Relaxed structures: C2/m Ga2O3(100) on R-3 Y6WO12(11-20)

3 cells of Ga2O3(100) on 1 of Y6WO12(11-20), with [011] along [1-10-1]; the film is strained by +1.9% and −3.2% in the plane and +1.0% along its normal. The learned potential PET-MAD placed the film on the substrate, for up to three pairs of terminations. DFT then relaxed up to 6 Å on each side of the interface, with the rest of the substrate held and the rest of the film rigid, and the same atoms of each slab alone.

The interface (48 Ga, 120 O, 4 W and 24 Y atoms), relaxed in r2SCAN+rVV10:
196
Lattice="6.4185 0 0 -1.9337 8.139 0 0 0 56" pbc="T T F"
Y 4.058 0.94 6.564
O 1.241 7.071 6.558
O 2.212 1.474 7.305
O 5.062 2.821 7.283
Y -0.729 7.634 7.447
O 4.864 5.542 7.574
O 3.515 8.029 7.741
Y 2.58 5.819 7.848
O 0.835 4.333 8.21
W -0.943 4.03 8.587
O 3.512 3.974 9.161
Y 1.96 2.304 9.389
O 1.134 0.105 9.471
O -0.367 2.58 9.789
O 2.262 6.584 9.795
Y 5.442 0.359 10.109
O -0.832 5.128 10.288
O 3.431 0.95 10.622
Y 0.321 7.112 10.94
Y 3.251 5.057 11.187
O 2.039 3.118 11.462
O 4.267 7.066 11.893
Y 0.025 3.763 12.041
O 1.277 5.663 12.246
O 5.856 1.503 12.406
Y 3.479 1.859 12.658
O 4.34 3.975 12.711
O 1.858 0.17 12.974
W 0 0 13.488
O 2.627 7.97 14.002
O 0.145 4.164 14.265
Y 1.006 6.28 14.318
O -1.371 6.636 14.569
O 3.208 2.477 14.73
Y 4.46 4.377 14.935
O 0.217 1.073 15.083
O 2.456 5.013 15.507
Y 1.284 3.069 15.765
Y 4.167 1.001 16.079
O 1.062 7.196 16.337
O 5.234 2.996 16.761
Y -0.942 7.832 16.909
O 2.244 1.593 17.114
O 4.889 5.573 17.275
Y 2.512 5.929 17.526
O 3.373 8.044 17.579
O 0.891 4.239 17.842
W -0.967 4.069 18.356
O 3.594 3.9 18.87
O 1.112 0.095 19.133
Y 1.972 2.21 19.186
O -0.405 2.566 19.438
O 2.241 6.546 19.598
Y 5.426 0.307 19.803
O -0.749 5.143 19.952
O 3.41 0.952 20.372
Y 0.284 7.15 20.643
Y 3.198 5.092 20.925
O 2.025 3.116 21.242
O 4.344 7.074 21.531
Y 0.003 3.731 21.725
O 5.8 1.471 22.047
O 1.265 5.645 22.049
Y 3.501 1.783 22.428
O 4.323 3.999 22.433
O 1.932 0.083 22.7
W 4.429 8.13 23.217
O 2.668 7.803 23.638
O 0.07 4.174 24.009
Y 0.891 6.399 23.993
O -1.376 6.598 24.235
O 3.291 2.576 24.488
Y 4.38 4.481 24.524
O 0.302 1.181 24.554
Y 1.395 2.963 25.173
O 2.214 5.093 25.446
O -0.106 4.162 27.224
Ga 2.001 5.184 27.307
O 1.557 7.113 27.333
O 4.921 1.581 27.434
O 2.116 3.023 27.424
O 3.833 5.924 27.424
O 0.712 0.45 27.473
Ga 3.396 7.816 27.607
Ga 0.245 2.322 27.804
Ga 3.539 2.34 28.378
Ga 5.136 5.046 28.36
Ga 0.177 7.781 28.357
O 1.861 5.075 29.332
O 2.836 0.983 29.42
O 4.349 3.691 29.368
O -0.514 6.39 29.379
O 3.353 7.804 29.516
O 0.335 2.374 29.632
Ga 2.607 6.39 30.411
Ga 1.173 3.777 30.46
Ga 6.043 0.961 30.566
Ga 4.265 3.755 31.331
Ga -0.659 6.452 31.335
O 1.009 0.22 31.445
Ga 2.755 1.042 31.351
O 2.503 2.98 31.395
O 3.982 5.661 31.36
O 4.694 1.732 31.529
O -0.193 4.462 31.5
O 1.297 7.129 31.495
O 2.975 0.931 33.325
O 4.47 3.644 33.325
O -0.453 6.357 33.325
O 0.279 2.384 33.444
O 1.774 5.097 33.444
O 3.269 7.81 33.444
Ga 4.932 1.588 33.481
Ga 0.008 4.301 33.481
Ga 1.503 7.014 33.481
Ga 1.645 1.649 34.393
Ga 3.14 4.362 34.393
Ga 4.635 7.075 34.393
O 0.922 0.28 35.406
O 4.797 1.675 35.42
O 2.417 2.993 35.406
O -0.127 4.388 35.42
O 3.912 5.706 35.406
O 1.368 7.101 35.42
Ga 4.07 0.307 36.432
Ga 5.565 3.021 36.432
Ga 0.641 5.734 36.432
Ga 0.784 0.367 37.345
Ga 2.279 3.08 37.345
Ga 3.774 5.793 37.345
O 0.513 2.284 37.381
O 2.008 4.997 37.381
O 3.503 7.71 37.381
O 2.742 1.027 37.501
O 4.237 3.74 37.501
O -0.687 6.453 37.501
O 0.992 0.255 39.326
O 2.487 2.968 39.326
O 3.982 5.681 39.326
O 4.714 1.709 39.444
O -0.209 4.422 39.444
O 1.286 7.135 39.444
Ga 2.949 0.912 39.482
Ga 4.444 3.625 39.482
Ga -0.48 6.338 39.482
Ga 6.08 0.973 40.394
Ga 1.157 3.686 40.394
Ga 2.652 6.399 40.394
O 2.814 1 41.42
O 0.433 2.317 41.406
O 4.309 3.713 41.42
O 1.928 5.03 41.406
O -0.615 6.426 41.42
O 3.423 7.743 41.406
Ga 3.582 2.345 42.433
Ga 5.077 5.058 42.433
Ga 0.153 7.771 42.433
Ga 0.296 2.404 43.345
Ga 1.79 5.117 43.345
Ga 3.285 7.83 43.345
O 4.949 1.609 43.382
O 0.025 4.322 43.382
O 1.52 7.035 43.382
O 0.759 0.351 43.501
O 2.254 3.064 43.501
O 3.749 5.777 43.501
O 0.513 2.267 45.315
O 2.008 4.98 45.315
O 3.503 7.693 45.315
O 2.721 1.047 45.41
O 4.216 3.76 45.41
O -0.707 6.473 45.41
Ga 0.964 0.247 45.505
Ga 2.459 2.96 45.505
Ga 3.954 5.673 45.505
Ga 4.09 0.292 46.318
Ga 5.585 3.006 46.318
Ga 0.661 5.718 46.318
O 4.865 1.634 47.302
O -0.059 4.347 47.302
O 1.436 7.06 47.302
O 0.87 0.301 47.465
O 2.365 3.014 47.465
O 3.86 5.727 47.465
Ga 1.628 1.652 48.505
Ga 3.123 4.365 48.505
Ga 4.618 7.078 48.505
Ga 4.844 1.647 49.196
Ga -0.08 4.36 49.196
Ga 1.415 7.073 49.196
O 3.021 0.885 49.437
O 4.516 3.598 49.437
O -0.408 6.311 49.437
O 0.243 2.414 49.457
O 1.738 5.127 49.457
O 3.233 7.84 49.457

The strained slab of C2/m Ga2O3(100) alone (48 Ga and 72 O atoms), relaxed in r2SCAN+rVV10:
120
Lattice="6.4185 0 0 -1.9337 8.139 0 0 0 35.84" pbc="T T F"
O 0.712 0.394 6.906
O 4.982 1.578 6.885
O 2.207 3.107 6.906
O 0.058 4.291 6.885
O 3.702 5.82 6.906
O 1.553 7.004 6.885
Ga 0.383 2.344 7.134
Ga 1.877 5.057 7.134
Ga 3.373 7.77 7.134
Ga 3.599 2.34 7.84
Ga 5.094 5.053 7.839
Ga 0.17 7.766 7.84
O 2.863 0.977 8.875
O 4.359 3.689 8.876
O -0.565 6.402 8.876
O 0.365 2.355 9.026
O 1.86 5.068 9.026
O 3.355 7.781 9.026
Ga 6.062 0.984 10.008
Ga 1.138 3.697 10.008
Ga 2.634 6.41 10.008
Ga 2.769 1.029 10.837
Ga 4.264 3.742 10.837
Ga -0.66 6.455 10.837
O 1.011 0.23 10.917
O 2.505 2.943 10.917
O 4.001 5.656 10.917
O 4.716 1.723 11.016
O -0.208 4.436 11.016
O 1.288 7.149 11.016
O 2.975 0.927 12.833
O 4.47 3.64 12.833
O -0.454 6.353 12.833
Ga 4.931 1.584 12.989
O 0.278 2.381 12.951
Ga 0.008 4.297 12.989
O 1.773 5.094 12.951
Ga 1.503 7.01 12.989
O 3.268 7.807 12.951
Ga 1.645 1.645 13.901
Ga 3.14 4.358 13.901
Ga 4.635 7.071 13.901
O 0.921 0.276 14.913
O 4.796 1.671 14.928
O 2.416 2.989 14.913
O -0.127 4.384 14.928
O 3.911 5.702 14.913
O 1.368 7.097 14.928
Ga 4.069 0.304 15.94
Ga 5.564 3.017 15.94
Ga 0.641 5.73 15.94
Ga 0.783 0.363 16.852
O 0.513 2.281 16.889
Ga 2.278 3.076 16.852
O 2.008 4.994 16.889
Ga 3.773 5.789 16.852
O 3.503 7.707 16.889
O 2.741 1.023 17.008
O 4.236 3.736 17.008
O -0.687 6.449 17.008
O 0.991 0.252 18.834
O 2.486 2.964 18.834
O 3.981 5.678 18.834
Ga 2.948 0.909 18.989
O 4.714 1.705 18.952
Ga 4.443 3.622 18.989
O -0.21 4.418 18.952
Ga -0.481 6.335 18.989
O 1.285 7.131 18.952
Ga 6.08 0.969 19.902
Ga 1.156 3.682 19.902
Ga 2.651 6.395 19.902
O 2.813 0.996 20.928
O 0.433 2.314 20.914
O 4.308 3.709 20.928
O 1.928 5.027 20.914
O -0.616 6.422 20.928
O 3.423 7.74 20.914
Ga 3.581 2.341 21.941
Ga 5.076 5.054 21.941
Ga 0.152 7.767 21.941
O 4.948 1.605 22.889
Ga 0.295 2.401 22.853
O 0.024 4.318 22.889
Ga 1.79 5.114 22.853
O 1.519 7.031 22.889
Ga 3.285 7.827 22.853
O 0.758 0.347 23.009
O 2.253 3.06 23.009
O 3.748 5.773 23.009
O 0.513 2.263 24.822
O 2.007 4.976 24.822
O 3.502 7.689 24.822
O 2.721 1.043 24.918
O 4.216 3.756 24.918
O -0.708 6.469 24.918
Ga 0.964 0.243 25.012
Ga 2.459 2.956 25.012
Ga 3.954 5.669 25.012
Ga 4.089 0.289 25.826
Ga 5.584 3.002 25.826
Ga 0.661 5.715 25.826
O 4.864 1.631 26.81
O -0.059 4.344 26.81
O 1.436 7.057 26.81
O 0.87 0.297 26.973
O 2.365 3.01 26.973
O 3.86 5.723 26.973
Ga 1.627 1.648 28.013
Ga 3.122 4.362 28.013
Ga 4.617 7.074 28.013
Ga 4.843 1.643 28.704
Ga -0.081 4.356 28.704
Ga 1.414 7.069 28.704
O 3.02 0.881 28.945
O 4.515 3.594 28.945
O -0.408 6.307 28.945
O 0.243 2.41 28.964
O 1.738 5.123 28.964
O 3.232 7.836 28.964
